Relaxed structures from a DFT study of CO2 adsorbed on Si-terminated ZrSi2(021) (axes c < a < b)

They can include metastable forms and reference structures, such as a clean host or a free molecule. Learned potentials proposed many of the starting structures, and made any amorphous part.

A slab (CO2Si36Zr18), relaxed in rev-vdW-DF2 with the first 30 atoms held:
57
Lattice="9.9472 0 0 -3.7619 9.2084 0 0 0 25" pbc="T T F"
Si 2.498 0.55 6
Si 4.559 3.619 6
Si 6.621 6.689 6
Si 7.399 1.712 6.352
Si -0.487 4.781 6.352
Si 1.575 7.851 6.352
Zr 9.669 0.187 7.045
Zr 1.783 3.256 7.045
Zr 3.845 6.326 7.045
Zr 4.782 1.242 7.301
Zr 6.844 4.311 7.301
Zr -1.041 7.381 7.301
Si -0.833 2.787 7.994
Si 1.229 5.856 7.994
Si 3.291 8.926 7.994
Si 2.007 0.879 8.345
Si 4.068 3.949 8.345
Si 6.13 7.018 8.345
Si 5.917 2.707 9.291
Si -1.969 5.777 9.291
Si 0.093 8.846 9.291
Si 8.756 0.8 9.642
Si 0.871 3.869 9.642
Si 2.932 6.939 9.642
Zr 3.141 2.345 10.335
Zr 5.202 5.414 10.335
Zr -2.683 8.484 10.335
Zr 6.14 0.33 10.591
Zr 8.202 3.4 10.591
Zr 0.316 6.469 10.591
Si 0.505 1.888 11.299
Si 2.577 4.959 11.281
Si 4.631 8.016 11.281
Si 5.416 3.057 11.646
Si -2.482 6.108 11.646
Si -0.394 9.173 11.633
Si 7.252 1.826 12.595
Si -0.648 4.874 12.596
Si 1.422 7.953 12.59
Si 2.264 2.939 13.028
Si 4.338 5.994 13.011
Si -3.565 9.07 13.029
Zr 4.604 1.389 13.581
Zr 6.646 4.445 13.635
Zr -1.245 7.49 13.581
Zr 1.681 5.561 13.88
Zr 3.735 8.618 13.88
Zr -0.384 2.486 14.07
Si 2.011 0.876 14.401
Si 3.903 4.069 14.541
Si 5.956 7.126 14.541
Si 6.981 1.942 14.929
Si -0.858 5.081 14.929
Si 1.184 8.113 14.928
O 0.226 2.077 16.022
C 1.323 1.346 16.181
O 1.827 1.019 17.23

A slab (CO2Si36Zr18), relaxed in rev-vdW-DF2 with the first 30 atoms held:
57
Lattice="9.9472 0 0 -3.7619 9.2084 0 0 0 25" pbc="T T F"
Si 2.498 0.55 6
Si 4.559 3.619 6
Si 6.621 6.689 6
Si 7.399 1.712 6.352
Si -0.487 4.781 6.352
Si 1.575 7.851 6.352
Zr 9.669 0.187 7.045
Zr 1.783 3.256 7.045
Zr 3.845 6.326 7.045
Zr 4.782 1.242 7.301
Zr 6.844 4.311 7.301
Zr -1.041 7.381 7.301
Si -0.833 2.787 7.994
Si 1.229 5.856 7.994
Si 3.291 8.926 7.994
Si 2.007 0.879 8.345
Si 4.068 3.949 8.345
Si 6.13 7.018 8.345
Si 5.917 2.707 9.291
Si -1.969 5.777 9.291
Si 0.093 8.846 9.291
Si 8.756 0.8 9.642
Si 0.871 3.869 9.642
Si 2.932 6.939 9.642
Zr 3.141 2.345 10.335
Zr 5.202 5.414 10.335
Zr -2.683 8.484 10.335
Zr 6.14 0.33 10.591
Zr 8.202 3.4 10.591
Zr 0.316 6.469 10.591
Si 0.509 1.878 11.286
Si 2.577 4.957 11.287
Si 4.639 8.02 11.275
Si 5.397 3.049 11.641
Si -0.42 9.198 11.641
Si -2.464 6.109 11.664
Si 7.219 1.827 12.592
Si -0.623 4.873 12.636
Si 1.4 7.973 12.592
Si 2.232 2.955 12.991
Si 4.304 6.026 12.993
Si -3.59 9.084 12.994
Zr 4.547 1.4 13.588
Zr 6.585 4.442 13.611
Zr -1.26 7.572 13.611
Zr 3.713 8.641 13.873
Zr -0.406 2.47 13.989
Zr 1.684 5.582 13.988
Si 1.858 0.948 14.44
Si 3.948 4.06 14.44
Si 5.918 7.16 14.528
Si 6.975 1.963 14.929
Si 1.182 8.148 14.928
Si -1.132 5.216 14.976
C 0.325 4.237 15.839
O 0.157 2.987 16.071
O 1.419 4.865 16.072

A slab (CO2Si36Zr18), relaxed in rev-vdW-DF2 with the first 30 atoms held:
57
Lattice="9.9472 0 0 -3.7619 9.2084 0 0 0 25" pbc="T T F"
Si 2.498 0.55 6
Si 4.559 3.619 6
Si 6.621 6.689 6
Si 7.399 1.712 6.352
Si -0.487 4.781 6.352
Si 1.575 7.851 6.352
Zr 9.669 0.187 7.045
Zr 1.783 3.256 7.045
Zr 3.845 6.326 7.045
Zr 4.782 1.242 7.301
Zr 6.844 4.311 7.301
Zr -1.041 7.381 7.301
Si -0.833 2.787 7.994
Si 1.229 5.856 7.994
Si 3.291 8.926 7.994
Si 2.007 0.879 8.345
Si 4.068 3.949 8.345
Si 6.13 7.018 8.345
Si 5.917 2.707 9.291
Si -1.969 5.777 9.291
Si 0.093 8.846 9.291
Si 8.756 0.8 9.642
Si 0.871 3.869 9.642
Si 2.932 6.939 9.642
Zr 3.141 2.345 10.335
Zr 5.202 5.414 10.335
Zr -2.683 8.484 10.335
Zr 6.14 0.33 10.591
Zr 8.202 3.4 10.591
Zr 0.316 6.469 10.591
Si 0.509 1.877 11.289
Si 2.577 4.944 11.296
Si 4.617 8.013 11.289
Si 5.396 3.055 11.657
Si -2.487 6.119 11.656
Si -0.407 9.188 11.653
Si 7.204 1.842 12.592
Si -0.653 4.897 12.58
Si 1.392 7.964 12.605
Si 2.254 2.967 12.933
Si 4.302 6.1 12.935
Si -3.638 9.036 13.035
Zr 6.579 4.49 13.646
Zr -1.28 7.517 13.638
Zr 4.561 1.408 13.665
Zr -0.424 2.512 13.811
Zr 1.668 5.553 13.886
Zr 3.692 8.661 13.889
Si 1.861 1.006 14.366
Si 3.862 3.991 14.626
Si 5.872 7.11 14.567
Si 7.038 2.015 14.935
Si -0.867 5.03 14.91
Si 1.161 8.091 14.95
O 3.776 2.451 15.626
C 2.54 1.803 16.018
O 2.195 1.798 17.16

A slab (CO2Si36Zr18), relaxed in rev-vdW-DF2 with the first 30 atoms held:
57
Lattice="9.9472 0 0 -3.7619 9.2084 0 0 0 25" pbc="T T F"
Si 2.498 0.55 6
Si 4.559 3.619 6
Si 6.621 6.689 6
Si 7.399 1.712 6.352
Si -0.487 4.781 6.352
Si 1.575 7.851 6.352
Zr 9.669 0.187 7.045
Zr 1.783 3.256 7.045
Zr 3.845 6.326 7.045
Zr 4.782 1.242 7.301
Zr 6.844 4.311 7.301
Zr -1.041 7.381 7.301
Si -0.833 2.787 7.994
Si 1.229 5.856 7.994
Si 3.291 8.926 7.994
Si 2.007 0.879 8.345
Si 4.068 3.949 8.345
Si 6.13 7.018 8.345
Si 5.917 2.707 9.291
Si -1.969 5.777 9.291
Si 0.093 8.846 9.291
Si 8.756 0.8 9.642
Si 0.871 3.869 9.642
Si 2.932 6.939 9.642
Zr 3.141 2.345 10.335
Zr 5.202 5.414 10.335
Zr -2.683 8.484 10.335
Zr 6.14 0.33 10.591
Zr 8.202 3.4 10.591
Zr 0.316 6.469 10.591
Si 0.483 1.866 11.261
Si 2.582 4.972 11.289
Si 4.637 8.021 11.298
Si 5.447 3.043 11.633
Si -0.395 9.148 11.641
Si -2.47 6.119 11.669
Si 7.282 1.816 12.573
Si -0.641 4.897 12.605
Si 1.433 7.913 12.589
Si 2.239 2.957 12.789
Si 4.326 6.001 13.08
Si -3.571 9.074 13.085
Zr 4.65 1.328 13.533
Zr 6.632 4.451 13.652
Zr -1.246 7.524 13.692
Zr -0.341 2.527 13.864
Zr 3.744 8.623 13.877
Zr 1.671 5.505 13.956
Si 2.052 1.14 14.414
Si 3.923 3.776 14.444
Si 5.958 7.14 14.59
Si 7.067 1.957 14.912
Si -0.931 5.048 14.935
Si 1.229 8.094 14.934
O 1.647 2.434 15.639
C 2.369 3.632 15.584
O 1.823 4.661 16.08

A slab (CO2Si36Zr18), relaxed in rev-vdW-DF2 with the first 30 atoms held:
57
Lattice="9.9472 0 0 -3.7619 9.2084 0 0 0 25" pbc="T T F"
Si 2.498 0.55 6
Si 4.559 3.619 6
Si 6.621 6.689 6
Si 7.399 1.712 6.352
Si -0.487 4.781 6.352
Si 1.575 7.851 6.352
Zr 9.669 0.187 7.045
Zr 1.783 3.256 7.045
Zr 3.845 6.326 7.045
Zr 4.782 1.242 7.301
Zr 6.844 4.311 7.301
Zr -1.041 7.381 7.301
Si -0.833 2.787 7.994
Si 1.229 5.856 7.994
Si 3.291 8.926 7.994
Si 2.007 0.879 8.345
Si 4.068 3.949 8.345
Si 6.13 7.018 8.345
Si 5.917 2.707 9.291
Si -1.969 5.777 9.291
Si 0.093 8.846 9.291
Si 8.756 0.8 9.642
Si 0.871 3.869 9.642
Si 2.932 6.939 9.642
Zr 3.141 2.345 10.335
Zr 5.202 5.414 10.335
Zr -2.683 8.484 10.335
Zr 6.14 0.33 10.591
Zr 8.202 3.4 10.591
Zr 0.316 6.469 10.591
Si 0.503 1.888 11.311
Si 2.587 4.944 11.316
Si 4.628 8.029 11.311
Si 5.388 3.062 11.647
Si -2.422 6.137 11.606
Si -0.412 9.129 11.606
Si -0.607 4.865 12.59
Si 1.452 7.93 12.59
Si 7.133 1.89 12.728
Si -3.556 9.07 12.942
Si 2.247 2.921 13.034
Si 4.331 6.023 13.034
Zr 4.426 1.307 13.532
Zr 6.65 4.616 13.533
Zr -1.252 7.522 13.612
Zr 1.689 5.547 13.934
Zr -0.464 2.413 13.974
Zr 3.776 8.725 13.974
Si 1.8 0.962 14.506
Si 5.975 7.179 14.506
Si 4.004 3.993 14.66
Si -0.866 4.999 14.919
Si 1.23 8.119 14.919
Si 6.101 2.581 15.115
O 8.298 1.107 15.41
C 7.388 1.721 16.288
O 7.486 1.662 17.479
